Relaxed crystal structures

CsScO2 (Fd-3m), relaxed in r2SCAN:
{"group": "Fd-3m", "origin": 2, "cell": {"a": 9.015}, "sites": [["Cs", "8a", 0.125, 0.125, 0.125], ["Sc", "8b", 0.375, 0.375, 0.375], ["O", "16d", 0.5, 0.5, 0.5]]}

LiScO2 (I41/amd), relaxed in r2SCAN:
{"group": "I4_1/amd", "origin": 1, "cell": {"a": 4.181, "c": 9.278}, "sites": [["Sc", "4a", 0, 0, 0], ["Li", "4b", 0, 0, 0.5], ["O", "8e", 0, 0, 0.2288]]}

Sc2O3 (R-3c), relaxed in r2SCAN:
{"group": "R-3c", "cell": {"a": 5.332, "c": 14.222}, "sites": [["Sc", "12c", 0, 0, 0.3559], ["O", "18e", 0.2992, 0, 0.25]]}

CsScO2 (Cmce), relaxed in r2SCAN:
{"group": "Cmce", "cell": {"a": 6.37, "b": 13.329, "c": 8.361}, "sites": [["Cs", "8f", 0, 0.3261, 0.0778], ["Sc", "8f", 0, 0.0592, 0.1441], ["O", "8f", 0, 0.4127, 0.4109], ["O", "8e", 0.25, 0.1144, 0.25]]}

CsScO2 (C2/c), relaxed in r2SCAN:
{"group": "C2/c", "cell": {"a": 8.042, "b": 11.529, "c": 5.766, "beta": 114.66}, "sites": [["Cs", "4e", 0, 0.3164, 0.25], ["Sc", "4e", 0, 0.9908, 0.25], ["O", "8f", 0.1275, -0.0874, 0.0599]]}

Na3ScO3 (C2/m), relaxed in r2SCAN:
{"group": "C2/m", "cell": {"a": 6.53, "b": 11.541, "c": 6.401, "beta": 94.95}, "sites": [["Sc", "4i", 0.1535, 0, 0.6844], ["O", "4i", 0.1571, 0, 0.3638], ["O", "8j", 0.2444, 0.1309, 0.857], ["Na", "4i", 0.6252, 0, 0.8726], ["Na", "8j", 0.1232, 0.1951, 0.1812]]}

Na3ScO3 (C2/m), relaxed in r2SCAN:
{"group": "C2/m", "cell": {"a": 6.603, "b": 10.541, "c": 6.02, "beta": 95.55}, "sites": [["Sc", "4i", 0.1922, 0, 0.1425], ["O", "4i", 0.1033, 0, 0.8088], ["O", "8j", 0.3313, 0.1476, 0.2703], ["Na", "4g", 0, 0.2578, 0], ["Na", "4h", 0, 0.2026, 0.5], ["Na", "4i", 0.6284, 0, 0.3703]]}

ScAl3O6 (R32), relaxed in r2SCAN:
{"group": "R32", "cell": {"a": 4.909, "c": 26.621}, "sites": [["Sc", "6c", 0, 0, 0.0555], ["Al", "6c", 0, 0, 0.199], ["Al", "6c", 0, 0, 0.3015], ["Al", "6c", 0, 0, 0.4506], ["O", "9d", 0.6755, 0, 0], ["O", "9e", 0.6918, 0, 0.5], ["O", "18f", 0.2763, -0.0313, 0.2479]]}

ScAl3O6 (P2), relaxed in r2SCAN:
{"group": "P2", "cell": {"a": 5.264, "b": 4.905, "c": 7.243, "beta": 95.64}, "sites": [["Sc", "2e", 0.2107, 0, 0.8869], ["Al", "2e", 0.705, 0.5003, 0.4048], ["Al", "2e", 0.2091, 0.001, 0.402], ["Al", "2e", 0.7011, 0.4992, 0.8903], ["O", "1a", 0, 0.3345, 0], ["O", "2e", 0.1692, 0.8427, 0.1657], ["O", "1d", 0.5, 0.8035, 0.5], ["O", "2e", 0.653, 0.3439, 0.6511], ["O", "1b", 0, 0.6989, 0.5], ["O", "2e", 0.1522, 0.163, 0.6352], ["O", "1c", 0.5, 0.2219, 0], ["O", "2e", 0.6431, 0.6343, 0.1623]]}

Sc2O3 (Pnma), relaxed in r2SCAN:
{"group": "Pnma", "cell": {"a": 5.614, "b": 3.049, "c": 12.066}, "sites": [["Sc", "4c", 0.178, 0.25, 0.1985], ["Sc", "4c", 0.7605, 0.25, 0.549], ["O", "4c", 0.0259, 0.25, 0.3948], ["O", "4c", 0.8648, 0.25, 0.9353], ["O", "4c", 0.1354, 0.25, 0.7797]]}

Na3ScO3 (P63/mcm), relaxed in r2SCAN:
{"group": "P6_3/mcm", "cell": {"a": 6.49, "c": 5.567}, "sites": [["Na", "6g", 0.4053, 0, 0.25], ["Sc", "2b", 0, 0, 0], ["O", "6g", 0.7483, 0, 0.25]]}

Li3ScO3 (P63/mcm), relaxed in r2SCAN:
{"group": "P6_3/mcm", "cell": {"a": 5.695, "c": 5.652}, "sites": [["Li", "6g", 0.405, 0, 0.25], ["Sc", "2b", 0, 0, 0], ["O", "6g", 0.7232, 0, 0.25]]}

Na3ScO3 (R-3c), relaxed in r2SCAN:
{"group": "R-3c", "cell": {"a": 10.292, "c": 5.572}, "sites": [["Sc", "6b", 0, 0, 0], ["O", "18e", 0.1601, 0, 0.25], ["Na", "18e", 0.4453, 0, 0.25]]}

Li3ScO3 (R-3c), relaxed in r2SCAN:
{"group": "R-3c", "cell": {"a": 9.523, "c": 5.294}, "sites": [["Li", "18e", 0.4747, 0, 0.25], ["Sc", "6b", 0, 0, 0], ["O", "18e", 0.1733, 0, 0.25]]}
